Relaxed structures from a DFT study of Ge on C's site at the antiphase boundary on (110) in SiC (F-43m)

They can include metastable forms and reference structures, such as a clean host or a free molecule. Learned potentials proposed many of the starting structures, and made any amorphous part.

A guest at one site (C175GeSi176), relaxed in r2SCAN:
352
Lattice="6.1609 -8.7129 0 6.1609 8.7129 0 0 0 34.0665" pbc="T T T"
Si 4.621 -6.325 0.646
Si 7.7 -6.325 0.646
C 6.161 -5.238 0.634
Si 4.619 -1.968 0.647
Si 7.702 -1.968 0.647
Si 1.539 -1.97 0.656
Si 10.782 -1.97 0.656
C 3.079 -0.879 0.658
C 6.161 -0.879 0.66
C 9.242 -0.879 0.658
Si 4.62 2.388 0.656
Si 7.701 2.388 0.656
C 3.08 3.476 0.661
C 6.161 3.476 0.665
C 9.241 3.476 0.661
C 6.161 7.832 0.662
Si 6.161 -8.499 2.203
Si 3.08 -4.147 2.205
Si 6.161 -4.148 2.162
Si 9.241 -4.147 2.205
C 4.622 -3.06 2.175
C 7.699 -3.06 2.175
Si 3.076 0.217 2.197
Si 6.161 0.216 2.203
Si 9.245 0.217 2.197
C 1.538 1.303 2.18
C 4.619 1.302 2.191
C 7.702 1.302 2.191
C 10.783 1.303 2.179
Si 6.161 4.565 2.21
C 4.621 5.653 2.19
C 7.7 5.653 2.19
Si 4.616 -6.327 3.715
Si 7.705 -6.327 3.715
C 6.161 -5.238 3.702
Si 1.537 -1.968 3.72
Si 4.608 -1.951 3.692
Si 7.713 -1.951 3.692
Si 10.784 -1.968 3.72
C 3.08 -0.884 3.734
C 6.161 -0.878 3.75
C 9.242 -0.884 3.734
Si 4.621 2.384 3.73
Si 7.7 2.384 3.73
C 3.082 3.474 3.763
C 6.161 3.473 3.766
C 9.239 3.474 3.763
C 6.161 7.833 3.754
Si 6.161 -4.024 5.139
C 4.59 -3.017 5.202
C 7.731 -3.017 5.202
C 1.572 1.246 5.196
C 10.749 1.246 5.196
C 4.624 1.289 5.247
C 7.697 1.289 5.247
C 4.625 5.661 5.239
C 7.696 5.661 5.239
Si 6.161 -8.505 5.315
Si 3.071 -4.135 5.311
Si 9.25 -4.135 5.311
Si 3.1 0.177 5.299
Si 6.161 0.203 5.317
Si 9.222 0.177 5.299
Si 6.161 4.572 5.319
Si 1.538 -1.986 6.776
Si 4.629 -2.001 6.777
Si 7.693 -2.001 6.777
Si 10.784 -1.986 6.776
Si 1.805 2.21 6.761
Si 10.516 2.21 6.761
Si 4.656 2.372 6.779
Si 7.665 2.372 6.779
C 3.088 -0.909 6.917
C 6.161 -0.898 6.904
C 9.234 -0.909 6.917
C 3.166 3.491 6.897
C 6.161 3.47 6.904
C 9.155 3.491 6.898
C 6.161 7.829 6.902
Ge 6.16 -5.268 7.012
C 3.103 -0.252 8.43
C 9.218 -0.252 8.43
C 6.161 -0.217 8.4
C 6.161 4.148 8.397
C 3.083 4.153 8.396
C 9.239 4.153 8.396
C 6.16 8.533 8.38
Si 4.62 0.874 8.533
Si 7.701 0.874 8.533
Si 4.624 5.248 8.53
Si 7.697 5.248 8.53
Si 4.609 -3.44 8.59
Si 7.713 -3.44 8.59
Si 1.584 0.855 8.551
Si 10.737 0.855 8.551
C 6.161 -4.426 8.723
Si 3.08 -1.31 10.012
Si 6.161 -1.305 10
Si 9.241 -1.31 10.012
Si 6.161 3.047 9.98
Si 3.082 3.051 9.982
Si 9.239 3.051 9.982
Si 6.161 7.418 9.982
Si 6.161 -5.653 10.094
C 4.604 -2.367 10.106
C 7.717 -2.367 10.106
C 1.54 1.971 10.06
C 4.62 1.965 10.055
C 7.701 1.965 10.055
C 10.781 1.971 10.06
C 4.626 6.329 10.058
C 7.695 6.329 10.058
C 6.161 -0.202 11.546
C 3.081 4.149 11.538
C 6.161 4.145 11.535
C 9.24 4.149 11.538
C 6.161 8.51 11.538
C 6.161 -4.567 11.625
Si 4.621 -3.478 11.602
Si 7.7 -3.478 11.602
C 3.074 -0.199 11.551
C 9.247 -0.199 11.551
Si 1.54 0.884 11.582
Si 4.619 0.882 11.577
Si 7.702 0.881 11.577
Si 10.782 0.884 11.582
Si 4.623 5.236 11.572
Si 7.698 5.236 11.572
Si 6.161 -5.655 13.14
C 4.619 -2.382 13.125
C 7.703 -2.382 13.125
Si 3.079 -1.296 13.099
Si 6.161 -1.297 13.099
Si 9.242 -1.296 13.099
C 1.54 1.97 13.118
C 4.62 1.971 13.109
C 7.701 1.971 13.109
C 10.782 1.97 13.118
Si 3.08 3.057 13.094
Si 6.161 3.057 13.091
Si 9.241 3.057 13.094
C 4.621 6.326 13.107
C 7.7 6.326 13.107
Si 6.161 7.414 13.091
C 3.08 -0.207 14.642
C 6.161 -0.205 14.64
C 9.241 -0.207 14.642
Si 1.541 0.881 14.648
Si 4.62 0.883 14.644
Si 7.701 0.883 14.644
Si 10.78 0.881 14.648
C 6.161 4.15 14.634
C 3.08 4.15 14.637
C 9.241 4.15 14.637
Si 4.62 5.239 14.641
Si 7.701 5.239 14.641
C 6.161 8.505 14.636
C 6.161 -4.561 14.668
Si 4.621 -3.472 14.655
Si 7.701 -3.472 14.655
Si 6.161 -5.653 16.196
C 4.62 -2.383 16.187
C 7.701 -2.383 16.187
Si 3.08 -1.296 16.183
Si 6.161 -1.295 16.183
Si 9.241 -1.296 16.183
C 1.54 1.971 16.183
C 4.62 1.972 16.179
C 7.701 1.972 16.179
C 10.782 1.971 16.183
Si 3.08 3.06 16.18
Si 6.161 3.06 16.177
Si 9.241 3.06 16.18
C 4.62 6.328 16.178
C 7.701 6.328 16.178
Si 6.161 7.416 16.178
C 6.161 -4.562 17.733
Si 4.621 -3.473 17.72
Si 7.701 -3.473 17.72
C 3.08 -0.205 17.724
C 6.161 -0.204 17.723
C 9.241 -0.205 17.724
Si 1.54 0.883 17.717
Si 4.62 0.884 17.715
Si 7.701 0.884 17.715
Si 10.781 0.883 17.717
C 3.08 4.151 17.722
C 6.161 4.151 17.72
C 9.241 4.151 17.722
Si 4.62 5.24 17.714
Si 7.701 5.24 17.714
C 6.161 8.507 17.721
C 4.62 -2.383 19.25
C 7.701 -2.383 19.25
C 1.54 1.972 19.249
C 4.62 1.973 19.247
C 7.701 1.973 19.247
C 10.781 1.972 19.249
C 4.62 6.329 19.246
C 7.701 6.329 19.246
Si 6.161 -5.654 19.27
Si 3.08 -1.297 19.265
Si 6.161 -1.296 19.265
Si 9.241 -1.297 19.265
Si 3.08 3.06 19.264
Si 6.161 3.06 19.262
Si 9.241 3.06 19.264
Si 6.161 7.416 19.263
C 6.161 -4.559 20.818
Si 4.621 -3.473 20.78
Si 7.701 -3.473 20.78
C 3.08 -0.203 20.814
C 6.161 -0.202 20.814
C 9.241 -0.203 20.814
Si 1.54 0.883 20.779
Si 4.62 0.884 20.778
Si 7.701 0.884 20.778
Si 10.781 0.883 20.779
C 3.08 4.153 20.814
C 6.161 4.153 20.813
C 9.241 4.153 20.814
Si 4.62 5.24 20.777
Si 7.701 5.24 20.777
C 6.161 8.509 20.814
C 4.62 -2.38 22.29
C 7.701 -2.38 22.29
C 1.54 1.976 22.289
C 4.62 1.976 22.289
C 7.701 1.976 22.289
C 10.781 1.976 22.289
C 4.62 6.332 22.288
C 7.701 6.332 22.288
Si 6.161 -5.656 22.365
Si 3.08 -1.3 22.363
Si 6.161 -1.299 22.364
Si 9.241 -1.3 22.363
Si 3.08 3.057 22.363
Si 6.161 3.057 22.363
Si 9.241 3.057 22.363
Si 6.161 7.413 22.363
Si 4.621 -3.463 23.811
Si 7.701 -3.463 23.811
Si 1.54 0.893 23.811
Si 4.62 0.894 23.811
Si 7.701 0.894 23.811
Si 10.781 0.893 23.811
Si 4.62 5.25 23.811
Si 7.701 5.25 23.811
C 6.161 -4.556 23.941
C 3.08 -0.2 23.941
C 6.161 -0.199 23.941
C 9.241 -0.2 23.941
C 3.08 4.157 23.941
C 6.161 4.157 23.941
C 9.241 4.157 23.941
C 6.161 8.513 23.941
C 6.161 -5.244 25.424
C 3.08 -0.887 25.425
C 6.161 -0.887 25.425
C 9.241 -0.887 25.425
C 3.08 3.469 25.425
C 6.161 3.469 25.425
C 9.241 3.469 25.425
C 6.161 7.825 25.425
Si 4.62 -6.337 25.554
Si 7.701 -6.337 25.554
Si 1.54 -1.981 25.554
Si 4.621 -1.98 25.554
Si 7.701 -1.98 25.554
Si 10.781 -1.981 25.554
Si 4.62 2.376 25.554
Si 7.701 2.376 25.554
Si 6.161 -8.5 27.002
Si 3.08 -4.143 27.002
Si 6.161 -4.143 27
Si 9.241 -4.143 27.002
Si 3.08 0.213 27.002
Si 6.161 0.213 27.002
Si 9.241 0.213 27.002
Si 6.161 4.569 27.002
C 4.621 -3.062 27.076
C 7.701 -3.062 27.076
C 1.54 1.293 27.076
C 4.62 1.294 27.077
C 7.701 1.294 27.077
C 10.781 1.294 27.076
C 4.62 5.65 27.077
C 7.701 5.65 27.077
C 6.161 -5.24 28.548
Si 4.621 -6.327 28.586
Si 7.701 -6.327 28.586
Si 1.54 -1.97 28.587
Si 4.62 -1.97 28.586
Si 7.701 -1.97 28.586
Si 10.781 -1.97 28.587
C 3.08 -0.884 28.551
C 6.161 -0.883 28.551
C 9.241 -0.884 28.551
Si 4.62 2.387 28.588
Si 7.701 2.387 28.588
C 3.08 3.473 28.552
C 6.161 3.473 28.552
C 9.241 3.473 28.552
C 6.161 7.829 28.552
Si 6.161 -8.503 30.101
Si 3.08 -4.146 30.101
Si 6.161 -4.146 30.096
Si 9.241 -4.146 30.101
C 4.621 -3.059 30.116
C 7.701 -3.059 30.116
Si 3.08 0.21 30.1
Si 6.161 0.211 30.101
Si 9.241 0.21 30.1
C 1.54 1.297 30.116
C 4.62 1.298 30.119
C 7.701 1.298 30.119
C 10.781 1.297 30.116
Si 6.161 4.566 30.103
C 4.62 5.653 30.119
C 7.701 5.654 30.119
Si 4.62 -6.327 31.647
Si 7.701 -6.327 31.647
C 6.161 -5.238 31.634
Si 4.62 -1.969 31.646
Si 7.701 -1.969 31.646
C 3.08 -0.881 31.641
C 6.161 -0.88 31.642
C 9.241 -0.881 31.641
C 3.08 3.475 31.643
C 6.161 3.475 31.645
C 9.241 3.475 31.643
C 6.161 7.831 31.643
Si 1.54 -1.97 31.65
Si 10.781 -1.971 31.651
Si 4.62 2.387 31.651
Si 7.701 2.386 31.651
Si 6.161 -8.504 33.184
Si 3.08 -4.146 33.185
Si 6.161 -4.145 33.17
Si 9.241 -4.146 33.185
C 4.62 -3.057 33.18
C 7.701 -3.057 33.18
Si 3.08 0.21 33.183
Si 6.161 0.211 33.185
Si 9.241 0.21 33.183
C 1.54 1.297 33.181
C 4.62 1.299 33.187
C 7.701 1.298 33.187
C 10.781 1.297 33.181
Si 6.161 4.566 33.188
C 4.62 5.654 33.187
C 7.701 5.655 33.187

A guest at one site (C175GeSi176), relaxed in r2SCAN:
352
Lattice="6.1609 -8.7129 0 6.1609 8.7129 0 0 0 34.0665" pbc="T T T"
Si 7.701 -6.334 0.6
C 6.162 -5.242 0.647
Si 4.616 -1.967 0.645
Si 10.786 -1.967 0.645
C 3.079 3.471 0.647
Si 4.621 -6.331 0.655
Si 1.54 -1.972 0.656
Si 7.701 -1.969 0.653
C 3.078 -0.88 0.654
C 6.16 -0.881 0.663
C 9.242 -0.881 0.663
Si 4.62 2.382 0.655
Si 7.701 2.381 0.66
C 6.161 3.47 0.664
C 9.241 3.47 0.664
C 6.163 7.833 0.654
C 1.54 1.295 2.111
Si 6.156 -8.508 2.202
Si 3.08 -4.151 2.206
Si 6.145 -4.131 2.177
Si 9.257 -4.131 2.177
C 4.619 -3.063 2.163
C 7.701 -3.061 2.183
Si 3.085 0.205 2.202
Si 6.162 0.204 2.213
Si 9.24 0.204 2.213
C 4.621 1.294 2.195
C 7.701 1.295 2.198
C 10.781 1.294 2.195
Si 6.162 4.562 2.206
C 4.623 5.65 2.163
C 7.701 5.65 2.191
Si 7.701 -6.185 3.517
Si 4.615 -6.331 3.729
C 6.126 -5.193 3.727
Si 1.54 -1.984 3.731
Si 4.641 -2.006 3.704
Si 7.701 -1.983 3.727
Si 10.761 -2.006 3.704
C 3.119 -0.939 3.73
Si 4.627 2.381 3.729
Si 7.701 2.385 3.734
C 3.116 3.52 3.727
C 6.123 7.774 3.73
C 6.167 -0.895 3.765
C 9.235 -0.894 3.765
C 6.163 3.474 3.767
C 9.24 3.474 3.767
C 4.624 -3.069 5.246
C 4.618 5.644 5.246
Si 3.082 -4.149 5.327
Si 6.161 -4.144 5.328
Si 9.242 -4.144 5.329
C 7.701 -3.068 5.252
Si 3.311 0.034 5.346
Si 12.092 0.034 5.346
Si 6.197 0.206 5.325
Si 9.206 0.206 5.325
Ge 1.54 1.27 5.278
C 4.694 1.292 5.254
C 7.701 1.296 5.252
C 10.709 1.292 5.254
Si 6.16 4.564 5.327
C 7.701 5.647 5.252
Si 4.62 -6.34 6.79
Si 1.541 -2.001 6.787
Si 4.663 -2.038 6.808
Si 7.701 -1.995 6.787
Si 10.739 -2.038 6.808
Si 4.622 2.373 6.79
Si 7.701 2.373 6.782
C 6.17 -0.898 6.913
C 9.233 -0.897 6.913
C 6.162 3.468 6.916
C 9.241 3.468 6.916
Si 7.701 -6.161 7.012
C 6.128 -5.185 6.97
C 3.129 -0.976 6.965
C 3.113 3.528 6.97
C 6.112 7.736 6.965
C 3.084 -0.207 8.402
C 6.162 -0.206 8.402
C 9.24 -0.206 8.402
C 6.159 4.155 8.407
C 9.243 4.155 8.407
C 6.158 8.506 8.402
C 6.153 -4.532 8.466
Si 4.62 0.888 8.533
Si 7.701 0.89 8.531
Si 10.782 0.888 8.533
C 3.088 4.18 8.466
Si 7.701 5.246 8.537
Si 4.626 -3.469 8.569
Si 7.701 -3.444 8.569
Si 1.54 0.9 8.562
Si 4.616 5.244 8.569
Si 6.164 -5.662 10.014
Si 3.076 -1.292 9.998
Si 6.158 -1.293 9.993
Si 9.245 -1.293 9.993
Si 3.078 3.05 10.014
Si 6.16 3.053 9.985
Si 9.242 3.053 9.985
Si 6.166 7.421 9.998
C 4.613 -2.368 10.074
C 7.701 -2.366 10.081
C 1.54 1.961 10.106
C 4.62 1.97 10.062
C 7.701 1.972 10.057
C 10.783 1.97 10.062
C 4.629 6.345 10.074
C 7.701 6.334 10.062
C 6.16 -0.199 11.544
C 9.243 -0.199 11.544
C 6.161 4.152 11.538
C 9.242 4.152 11.538
C 6.16 -4.556 11.553
Si 4.618 -3.469 11.582
Si 7.701 -3.469 11.586
C 3.079 -0.203 11.552
Si 1.54 0.88 11.605
Si 4.619 0.884 11.58
Si 7.701 0.885 11.575
Si 10.783 0.884 11.58
C 3.081 4.157 11.553
Si 4.623 5.244 11.582
Si 7.701 5.24 11.574
C 6.162 8.51 11.552
Si 6.162 -5.65 13.102
C 4.621 -2.383 13.114
C 7.701 -2.381 13.115
Si 3.081 -1.297 13.098
Si 6.161 -1.294 13.094
Si 9.242 -1.294 13.095
C 1.54 1.976 13.127
C 4.62 1.975 13.11
C 7.701 1.975 13.107
C 10.783 1.975 13.11
Si 3.08 3.063 13.102
Si 6.161 3.061 13.092
Si 9.242 3.061 13.091
C 4.621 6.33 13.114
C 7.701 6.328 13.109
Si 6.161 7.416 13.098
C 6.161 -4.559 14.642
Si 4.621 -3.471 14.645
Si 7.701 -3.47 14.647
C 3.08 -0.204 14.639
C 6.161 -0.202 14.636
C 9.242 -0.203 14.636
Si 4.62 0.886 14.643
Si 7.701 0.886 14.641
Si 10.782 0.886 14.643
C 3.08 4.154 14.642
C 6.161 4.152 14.635
C 9.242 4.153 14.635
Si 4.621 5.242 14.645
Si 7.701 5.241 14.642
C 6.161 8.509 14.639
Si 1.54 0.886 14.652
Si 6.161 -5.65 16.181
C 4.621 -2.382 16.179
C 7.701 -2.381 16.18
Si 3.081 -1.295 16.18
Si 6.161 -1.293 16.178
Si 9.242 -1.293 16.178
C 1.54 1.974 16.185
C 4.62 1.974 16.178
C 7.701 1.974 16.176
C 10.782 1.974 16.178
Si 3.08 3.062 16.182
Si 6.161 3.062 16.177
Si 9.242 3.062 16.177
C 4.621 6.331 16.179
C 7.701 6.33 16.177
Si 6.161 7.418 16.18
C 6.161 -4.559 17.722
Si 4.621 -3.471 17.714
Si 7.701 -3.47 17.714
C 3.08 -0.204 17.721
C 6.161 -0.203 17.72
C 9.242 -0.203 17.72
Si 1.54 0.885 17.716
Si 4.621 0.885 17.713
Si 7.701 0.886 17.712
Si 10.782 0.885 17.713
C 3.081 4.154 17.722
C 6.161 4.153 17.719
C 9.242 4.153 17.719
Si 4.621 5.242 17.714
Si 7.701 5.241 17.712
C 6.161 8.509 17.721
C 4.621 -2.382 19.245
C 7.701 -2.382 19.245
C 1.54 1.974 19.247
C 4.621 1.974 19.245
C 7.701 1.974 19.244
C 10.782 1.974 19.245
C 4.621 6.331 19.245
C 7.701 6.33 19.244
Si 6.161 -5.651 19.262
Si 3.081 -1.295 19.262
Si 6.161 -1.295 19.261
Si 9.241 -1.295 19.261
Si 3.08 3.061 19.262
Si 6.161 3.061 19.261
Si 9.242 3.061 19.261
Si 6.161 7.417 19.262
C 6.161 -4.558 20.812
Si 4.621 -3.472 20.775
Si 7.701 -3.472 20.776
C 3.08 -0.202 20.811
C 6.161 -0.202 20.811
C 9.242 -0.202 20.811
Si 1.54 0.884 20.776
Si 4.621 0.884 20.775
Si 7.701 0.885 20.775
Si 10.782 0.884 20.775
C 3.08 4.155 20.812
C 6.161 4.154 20.811
C 9.242 4.154 20.811
Si 4.621 5.241 20.775
Si 7.701 5.241 20.775
C 6.161 8.511 20.811
C 4.621 -2.38 22.286
C 7.701 -2.379 22.286
C 1.54 1.977 22.286
C 4.621 1.977 22.286
C 7.701 1.977 22.286
C 10.782 1.977 22.286
C 4.621 6.333 22.286
C 7.701 6.333 22.286
Si 6.161 -5.655 22.36
Si 3.08 -1.299 22.36
Si 6.161 -1.299 22.36
Si 9.242 -1.299 22.36
Si 3.08 3.058 22.36
Si 6.161 3.057 22.36
Si 9.242 3.057 22.36
Si 6.161 7.414 22.36
Si 4.621 -3.462 23.808
Si 7.701 -3.462 23.808
Si 1.54 0.894 23.807
Si 4.621 0.894 23.808
Si 7.701 0.894 23.808
Si 10.782 0.894 23.808
Si 4.621 5.25 23.808
Si 7.701 5.25 23.808
C 6.161 -4.555 23.937
C 3.08 -0.199 23.937
C 6.161 -0.199 23.938
C 9.241 -0.199 23.938
C 3.08 4.158 23.937
C 6.161 4.157 23.938
C 9.241 4.157 23.938
C 6.161 8.514 23.937
C 6.161 -5.244 25.421
C 3.081 -0.888 25.421
C 6.161 -0.887 25.422
C 9.241 -0.887 25.422
C 3.08 3.469 25.421
C 6.161 3.469 25.422
C 9.241 3.469 25.422
C 6.161 7.825 25.421
Si 7.701 -6.337 25.549
Si 4.621 -6.337 25.552
Si 1.54 -1.981 25.552
Si 4.621 -1.981 25.551
Si 7.701 -1.98 25.551
Si 10.782 -1.981 25.551
Si 4.62 2.376 25.552
Si 7.701 2.376 25.552
Si 6.161 -8.501 26.998
Si 3.08 -4.144 27
Si 6.161 -4.144 26.998
Si 9.241 -4.144 26.998
Si 3.08 0.212 26.998
Si 6.161 0.213 27
Si 9.241 0.212 27
Si 6.161 4.568 27
C 4.621 -3.063 27.073
C 7.701 -3.063 27.073
C 1.54 1.293 27.068
C 4.62 1.293 27.074
C 7.701 1.293 27.075
C 10.782 1.293 27.074
C 4.621 5.65 27.073
C 7.701 5.649 27.074
C 6.161 -5.241 28.546
C 3.08 -0.885 28.547
C 6.161 -0.884 28.549
C 9.241 -0.884 28.549
C 3.08 3.472 28.546
C 6.161 3.471 28.55
C 9.241 3.471 28.55
C 6.161 7.827 28.547
Si 4.621 -6.327 28.585
Si 7.701 -6.327 28.577
Si 1.54 -1.972 28.585
Si 4.62 -1.971 28.583
Si 7.701 -1.97 28.584
Si 10.782 -1.971 28.583
Si 4.62 2.385 28.585
Si 7.701 2.385 28.586
Si 6.161 -8.505 30.096
Si 3.08 -4.148 30.1
Si 6.16 -4.147 30.095
Si 9.242 -4.147 30.095
C 4.62 -3.061 30.113
C 7.701 -3.06 30.115
Si 3.08 0.208 30.095
Si 6.161 0.209 30.1
Si 9.241 0.209 30.1
C 1.54 1.295 30.103
C 4.62 1.296 30.116
C 7.701 1.296 30.118
C 10.782 1.296 30.116
Si 6.161 4.564 30.1
C 4.621 5.652 30.113
C 7.701 5.651 30.116
Si 4.621 -6.328 31.648
Si 7.701 -6.327 31.628
C 6.161 -5.238 31.634
Si 1.54 -1.974 31.648
Si 4.62 -1.973 31.645
Si 7.701 -1.971 31.647
Si 10.782 -1.973 31.645
C 3.081 -0.885 31.637
C 6.16 -0.883 31.642
C 9.242 -0.883 31.642
Si 4.62 2.384 31.648
C 3.081 3.475 31.634
C 6.161 3.473 31.643
C 9.241 3.473 31.643
C 6.161 7.828 31.637
Si 7.701 2.384 31.651
C 1.54 1.294 33.147
Si 6.162 -8.506 33.176
Si 3.08 -4.15 33.186
Si 6.16 -4.147 33.176
Si 9.242 -4.147 33.176
C 4.619 -3.06 33.18
C 7.701 -3.059 33.183
Si 3.079 0.207 33.176
Si 6.161 0.208 33.186
Si 9.242 0.208 33.186
C 4.62 1.295 33.185
C 7.701 1.295 33.188
C 10.782 1.295 33.184
Si 6.161 4.563 33.186
C 4.622 5.653 33.18
C 7.701 5.651 33.186
